Relaxed point defects in Mg2InN (Cmcm)

Each is one defect in a periodic cell, named by the atoms that it adds and removes. Nearby atoms may have rearranged, and its site needn't be the most stable one. Unless it was free, the lattice is the bulk crystal's, which may come from another functional.

One In vacancy (In17Mg36N18), relaxed in r2SCAN:
71
Lattice="9.5668 0 0 -4.7834 9.8155 0 0 0 12.8689" pbc="T T T"
Mg 0 2.623 1.072
Mg 3.19 2.65 1.072
Mg 6.376 2.65 1.072
N -1.594 3.996 1.072
N 1.594 3.996 1.072
N 4.783 4.009 1.072
Mg 0 5.399 1.072
Mg 3.184 5.445 1.072
Mg 6.383 5.445 1.072
In -3.074 8.874 1.072
In 3.074 8.874 1.072
In 4.783 0.45 2.675
In 1.614 0.956 3.229
In 7.952 0.956 3.229
Mg -1.595 4.453 3.206
Mg 1.595 4.453 3.206
Mg 4.783 4.455 3.201
N 0 5.893 3.17
N 3.194 5.859 3.225
N 6.373 5.859 3.225
Mg -1.606 7.231 3.202
Mg 1.606 7.231 3.202
Mg 4.783 7.227 3.207
Mg 3.168 2.617 5.308
Mg 6.399 2.617 5.308
Mg 0 2.661 5.306
N 4.783 3.937 5.306
N -1.587 4.012 5.336
N 1.587 4.012 5.336
In 0 8.92 5.309
Mg 0 5.44 5.355
Mg 3.195 5.388 5.357
Mg 6.372 5.388 5.357
In -3.204 8.851 5.421
In 3.204 8.851 5.421
In 4.783 0.993 7.507
In 1.564 1.059 7.507
In 8.003 1.059 7.507
Mg 4.783 4.341 7.507
Mg -1.586 4.398 7.507
Mg 1.586 4.398 7.507
N 0 5.833 7.507
N 3.199 5.779 7.507
N 6.368 5.779 7.507
Mg 4.783 7.13 7.507
Mg -1.606 7.164 7.507
Mg 1.606 7.164 7.507
In -3.204 8.851 9.593
In 3.204 8.851 9.593
Mg 3.168 2.617 9.706
Mg 6.399 2.617 9.706
Mg 0 2.661 9.708
N 4.783 3.937 9.708
N -1.587 4.012 9.678
N 1.587 4.012 9.678
Mg 0 5.44 9.659
Mg 3.195 5.388 9.657
Mg 6.372 5.388 9.657
In 0 8.92 9.704
In 1.614 0.956 11.785
In 7.952 0.956 11.785
Mg -1.595 4.453 11.807
Mg 1.595 4.453 11.807
Mg 4.783 4.455 11.812
N 0 5.893 11.843
N 3.194 5.859 11.789
N 6.373 5.859 11.789
Mg -1.606 7.231 11.811
Mg 1.606 7.231 11.811
Mg 4.783 7.227 11.807
In 4.783 0.45 12.339
